Relaxed surfaces of CaAu4Cd2 (I4/mmm)

Miller indices refer to the conventional cell with roughly a = 7.2 Å, c = 5.6 Å. A slab's termination, or an adsorbate's site, needn't be the most stable one. Unless it was free, the lattice is the bulk crystal's, which may come from another functional.

A (112) slab with O added as an adsorbate (12 Au, 3 Ca, 6 Cd and 1 O atoms), relaxed in r2SCAN with the first 13 atoms held:
22
Lattice="5.7703 0 0 0 10.1152 0 0 0 21.807" pbc="T T F"
Au 5.365 0 6.68
Cd 4.265 2.536 7.078
Cd 4.265 7.579 7.078
Au 1.351 2.05 7.284
Au 1.351 8.065 7.284
Ca 1.224 5.058 7.501
Au 3.006 0 8.247
Au 4.027 5.058 8.442
Ca 0 0 9.654
Cd 2.885 2.632 9.654
Au 0 3.155 9.654
Au 0 6.96 9.654
Cd 2.885 7.483 9.654
Au 1.907 5.058 10.463
Au 2.739 10.114 11.042
Au 4.381 2.041 12.016
Au 4.383 8.072 12.017
Ca 4.771 5.057 12.094
Cd 1.446 2.702 12.334
Cd 1.446 7.412 12.332
Au 0.419 0 12.587
O 1.085 5.053 12.647

A (112) slab with O added as an adsorbate (12 Au, 3 Ca, 6 Cd and 1 O atoms), relaxed in r2SCAN with the first 13 atoms held:
22
Lattice="5.7703 0 0 0 10.1152 0 0 0 21.807" pbc="T T F"
Au 5.365 0 6.68
Cd 4.265 2.536 7.078
Cd 4.265 7.579 7.078
Au 1.351 2.05 7.284
Au 1.351 8.065 7.284
Ca 1.224 5.058 7.501
Au 3.006 0 8.247
Au 4.027 5.058 8.442
Ca 0 0 9.654
Cd 2.885 2.632 9.654
Au 0 3.155 9.654
Au 0 6.96 9.654
Cd 2.885 7.483 9.654
Au 1.811 5.049 10.745
Au 2.801 0.021 11.049
Au 4.425 2.065 12.036
Ca 4.632 5.095 12.044
Cd 1.504 2.581 12.228
Au 4.154 8.175 12.224
Cd 1.469 7.487 12.325
Au 0.402 10.111 12.541
O 5.419 6.724 13.126

A (112) slab with O added as an adsorbate (12 Au, 3 Ca, 6 Cd and 1 O atoms), relaxed in r2SCAN with the first 13 atoms held:
22
Lattice="5.7703 0 0 0 10.1152 0 0 0 21.807" pbc="T T F"
Au 5.365 0 6.68
Cd 4.265 2.536 7.078
Cd 4.265 7.579 7.078
Au 1.351 2.05 7.284
Au 1.351 8.065 7.284
Ca 1.224 5.058 7.501
Au 3.006 0 8.247
Au 4.027 5.058 8.442
Ca 0 0 9.654
Cd 2.885 2.632 9.654
Au 0 3.155 9.654
Au 0 6.96 9.654
Cd 2.885 7.483 9.654
Au 1.762 5.079 10.562
Au 2.79 0.001 11.059
Au 4.613 1.915 11.874
Au 4.448 8.006 12.016
Ca 4.351 4.943 12.152
Cd 1.544 7.523 12.228
Cd 1.629 2.416 12.449
O 2.382 4.394 12.714
Au 0.482 10.007 12.687

A (112) slab (12 Au, 3 Ca and 6 Cd atoms), relaxed in r2SCAN with the first 13 atoms held:
21
Lattice="5.7703 0 0 0 10.1152 0 0 0 21.807" pbc="T T F"
Au 5.365 0 6.68
Cd 4.265 2.536 7.078
Cd 4.265 7.579 7.078
Au 1.351 2.05 7.284
Au 1.351 8.065 7.284
Ca 1.224 5.058 7.501
Au 3.006 0 8.247
Au 4.027 5.058 8.442
Ca 0 0 9.654
Cd 2.885 2.632 9.654
Au 0 3.155 9.654
Au 0 6.96 9.654
Cd 2.885 7.483 9.654
Au 1.731 5.058 10.852
Au 2.77 10.114 11.054
Ca 4.541 5.057 11.796
Au 4.433 2.045 12.017
Au 4.434 8.069 12.018
Cd 1.519 2.534 12.234
Cd 1.52 7.58 12.232
Au 0.424 0 12.633
